Relaxed surfaces of AlTaHf2Fe8 (P-4m2)

Miller indices refer to the conventional cell with roughly a = 4.8 Å, c = 6.8 Å. A slab's termination, or an adsorbate's site, needn't be the most stable one. Unless it was free, the lattice is the bulk crystal's, which may come from another functional.

A (001) slab (2 Al, 16 Fe, 4 Hf and 2 Ta atoms, net moment 32.5 μB), relaxed in r2SCAN with the first 9 atoms held:
24
Lattice="4.8883 0 0 0 4.8883 0 0 0 27.8844" pbc="T T F"
Fe 0 1.223 11.798
Fe 0 3.665 11.798
Hf 2.444 0 12.715
Fe 1.225 2.444 13.506
Fe 3.663 2.444 13.506
Al 0 0 14.378
Fe 2.444 1.225 15.249
Fe 2.444 3.663 15.249
Hf 0 2.444 16.041
Al 0 0 7.759
Fe 2.444 1.208 8.355
Fe 2.444 3.681 8.355
Hf 0 2.444 9.18
Fe 1.228 0 10.102
Fe 3.66 0 10.102
Ta 2.444 2.444 10.952
Fe 1.23 0 16.965
Fe 3.658 0 16.965
Ta 2.444 2.444 17.797
Fe 0 1.225 18.682
Fe 0 3.663 18.682
Hf 2.444 0 19.585
Fe 1.261 2.444 20.337
Fe 3.628 2.444 20.337

A (100) slab (3 Al, 24 Fe, 6 Hf and 3 Ta atoms, net moment 48.6 μB), relaxed in r2SCAN with the first 12 atoms held:
36
Lattice="4.8883 0 0 0 6.8779 0 0 0 28.4417" pbc="T T F"
Al 0 0 12.388
Hf 2.444 1.663 12.388
Fe 1.223 4.298 12.388
Fe 3.665 4.298 12.388
Fe 0 2.579 13.611
Fe 2.444 6.006 13.613
Fe 1.225 0.872 14.832
Fe 3.663 0.872 14.832
Ta 2.444 3.439 14.832
Hf 0 5.215 14.832
Fe 0 2.579 16.053
Fe 2.444 6.006 16.051
Hf 2.444 1.681 7.523
Fe 1.228 4.337 7.595
Fe 3.66 4.337 7.595
Al 0 6.87 7.741
Fe 0 2.558 8.625
Fe 2.444 6.077 8.685
Fe 1.232 0.886 9.941
Fe 3.656 0.886 9.941
Ta 2.444 3.411 9.935
Hf 0 5.183 9.995
Fe 0 2.567 11.161
Fe 2.444 6.015 11.165
Al 0 0.004 17.245
Hf 2.444 1.657 17.259
Fe 1.221 4.303 17.279
Fe 3.667 4.303 17.279
Fe 0 2.568 18.516
Fe 2.444 6.031 18.537
Ta 2.444 3.41 19.642
Hf 0 5.256 19.674
Fe 1.227 0.887 19.757
Fe 3.661 0.887 19.757
Fe 0 2.805 20.885
Fe 2.444 5.729 20.903

A (101) slab (3 Al, 24 Fe, 6 Hf and 3 Ta atoms, net moment 49.2 μB), relaxed in r2SCAN with the first 12 atoms held:
36
Lattice="4.8883 0 0 0 8.4381 0 0 0 25.466" pbc="T T F"
Ta 2.444 1.387 11.484
Al 0 5.606 11.484
Fe 2.444 4.186 11.978
Fe 0 8.417 11.982
Hf 2.444 6.962 12.448
Hf 0 2.835 12.513
Fe 1.223 0.672 13.975
Fe 3.665 0.672 13.975
Fe 2.444 2.774 13.965
Fe 1.225 4.901 13.982
Fe 3.663 4.901 13.982
Fe 0 7 13.976
Al 0 0 7.727
Ta 2.444 4.254 7.787
Fe 0 2.813 7.894
Fe 2.444 7.02 7.912
Hf 2.444 1.368 8.458
Hf 0 5.676 8.575
Fe 0 1.413 10.002
Fe 1.212 3.512 10
Fe 3.677 3.512 10
Fe 2.444 5.62 9.995
Fe 1.231 7.738 10.002
Fe 3.657 7.738 10.002
Al 0 2.787 15.431
Ta 2.444 6.987 15.448
Fe 2.444 1.373 15.977
Fe 0 5.577 15.96
Hf 0 0.008 16.522
Hf 2.444 4.133 16.487
Fe 1.205 2.082 17.92
Fe 3.683 2.082 17.92
Fe 0 4.164 17.884
Fe 1.239 6.3 17.881
Fe 3.649 6.3 17.881
Fe 2.444 8.382 17.917

A (103) slab (5 Al, 40 Fe, 10 Hf and 5 Ta atoms, net moment 83 μB), relaxed in r2SCAN with the first 18 atoms held:
60
Lattice="4.8883 0 0 0 16.1977 0 0 0 25.3659" pbc="T T F"
Al 0 2.921 10.872
Ta 2.444 11.019 10.872
Fe 2.444 15.432 11.639
Fe 0 7.334 11.651
Hf 2.444 3.627 12.378
Hf 0 11.773 12.48
Fe 1.225 1.078 12.699
Fe 3.663 1.078 12.699
Fe 0 5.123 12.688
Fe 1.223 9.171 12.688
Fe 3.665 9.171 12.688
Fe 2.444 13.213 12.679
Ta 2.444 6.594 12.948
Al 0 14.693 12.948
Fe 0 2.908 13.727
Fe 2.444 11.006 13.714
Hf 2.444 15.399 14.454
Hf 0 7.348 14.556
Fe 0 16.14 7.561
Hf 2.444 12.499 8.281
Hf 0 4.376 8.356
Fe 0 14.038 8.535
Fe 1.187 1.79 8.578
Fe 3.701 1.79 8.578
Fe 2.444 5.93 8.58
Fe 1.242 9.877 8.581
Fe 3.646 9.877 8.581
Ta 2.444 15.483 8.838
Al 0 7.277 8.949
Fe 2.444 3.647 9.544
Fe 0 11.763 9.528
Hf 2.444 8.05 10.327
Hf 0 0.005 10.44
Fe 2.444 1.451 10.599
Fe 1.217 5.481 10.596
Fe 3.672 5.481 10.596
Fe 0 9.545 10.609
Fe 1.227 13.595 10.6
Fe 3.661 13.595 10.6
Fe 0 0.689 14.771
Fe 1.227 4.733 14.779
Fe 3.661 4.733 14.779
Fe 2.444 8.813 14.787
Fe 1.225 12.818 14.806
Fe 3.663 12.818 14.806
Ta 2.444 2.168 15.004
Al 0 10.278 14.989
Fe 2.444 6.569 15.83
Fe 0 14.66 15.844
Hf 2.444 10.948 16.526
Hf 0 2.92 16.638
Fe 1.259 0.31 16.811
Fe 3.629 0.31 16.811
Fe 1.202 8.39 16.826
Fe 3.686 8.39 16.826
Fe 2.444 4.363 16.901
Ta 2.444 13.889 16.913
Al 0 5.854 16.953
Fe 0 12.408 16.952
Fe 2.444 2.151 17.784

A (102) slab (4 Al, 32 Fe, 8 Hf and 4 Ta atoms, net moment 66.4 μB), relaxed in r2SCAN with the first 18 atoms held:
48
Lattice="4.8883 0 0 0 11.9536 0 0 0 25.5934" pbc="T T F"
Fe 1.225 6.458 11.072
Fe 3.663 6.458 11.072
Hf 0 1.002 11.811
Fe 2.444 2.454 11.757
Al 0 3.957 11.765
Fe 0 8.439 11.766
Fe 1.223 10.429 12.468
Fe 3.665 10.429 12.468
Hf 2.444 4.914 13.125
Fe 2.444 0.46 13.16
Fe 0 6.442 13.171
Ta 2.444 7.935 13.171
Fe 1.225 2.46 13.884
Fe 3.663 2.46 13.884
Fe 0 4.441 14.579
Hf 0 8.957 14.624
Fe 2.444 10.41 14.57
Al 0 11.913 14.578
Hf 2.444 0.989 7.543
Fe 0 2.616 7.47
Fe 2.444 8.448 7.643
Ta 2.444 3.89 7.832
Fe 1.25 10.453 8.28
Fe 3.639 10.453 8.28
Fe 0 0.507 8.928
Fe 2.444 6.439 8.896
Hf 0 5.032 9.036
Al 0 8.029 8.96
Fe 1.21 2.483 9.673
Fe 3.679 2.483 9.673
Hf 2.444 8.902 10.306
Ta 2.444 0.002 10.356
Fe 2.444 4.467 10.363
Fe 0 10.45 10.358
Fe 1.224 6.423 15.285
Fe 3.664 6.423 15.285
Hf 2.444 0.877 16.03
Fe 0 2.432 15.979
Ta 2.444 3.944 15.951
Fe 2.444 8.419 15.999
Fe 1.18 10.381 16.704
Fe 3.708 10.381 16.704
Al 0 7.911 17.238
Fe 2.444 6.398 17.328
Fe 0 0.456 17.391
Hf 0 5.003 17.364
Fe 1.236 2.582 17.968
Fe 3.652 2.582 17.968

A (211) slab (5 Al, 40 Fe, 10 Hf and 5 Ta atoms, net moment 83.2 μB), relaxed in r2SCAN with the first 22 atoms held:
60
Lattice="8.4381 0 0 -2.7744 9.3488 0 0 0 24.6576" pbc="T T F"
Fe 4.212 1.283 10.902
Fe 2.832 5.949 10.907
Hf 8.378 0.037 11.667
Hf -1.356 4.655 11.701
Fe 2.103 1.922 11.945
Fe 6.312 1.929 11.943
Fe 1.42 4.255 11.947
Fe 0.706 6.6 11.938
Fe 4.934 6.595 11.943
Fe 0.021 8.932 11.945
Ta 4.219 3.834 12.205
Al 2.832 8.508 12.205
Fe 0.001 2.552 12.991
Fe -1.394 7.236 12.985
Hf 4.251 1.259 13.784
Hf 2.772 5.989 13.75
Fe 7.026 0.858 14.03
Fe 2.103 3.199 14.027
Fe 6.312 3.204 14.022
Fe 5.627 5.536 14.028
Fe 0.706 7.881 14.027
Fe 4.934 7.874 14.029
Hf 7.07 2.132 7.595
Hf 5.62 6.815 7.571
Fe 1.461 1.733 7.812
Fe 4.772 3.943 7.784
Fe 0.767 4.02 7.786
Fe 0.046 6.436 7.803
Fe -0.618 8.699 7.824
Fe 3.379 8.71 7.755
Ta 4.226 1.272 8.209
Al 2.865 5.963 8.208
Fe 8.41 0.007 8.763
Fe 7.048 4.675 8.756
Hf 2.763 3.422 9.62
Hf 1.472 8.058 9.665
Fe 6.325 0.653 9.837
Fe 5.639 2.99 9.844
Fe 0.707 5.317 9.833
Fe 4.937 5.317 9.842
Fe 4.256 7.65 9.845
Fe 2.07 0.639 9.859
Al -0.021 2.549 10.148
Ta -1.394 7.229 10.137
Al -0.013 5.101 14.247
Ta 1.371 0.448 14.287
Fe 4.213 3.851 15.08
Fe 2.847 8.498 15.098
Hf -1.351 7.2 15.846
Hf -0.028 2.624 15.869
Fe 2.837 2.116 16.092
Fe 2.09 4.512 16.067
Fe 1.416 6.763 16.069
Fe 0.759 9.181 16.116
Al 5.614 1.738 16.205
Fe 6.301 4.482 16.163
Ta 4.217 6.408 16.19
Fe 4.928 9.169 16.151
Fe 1.378 0.442 17.012
Fe -0.012 5.118 17.087
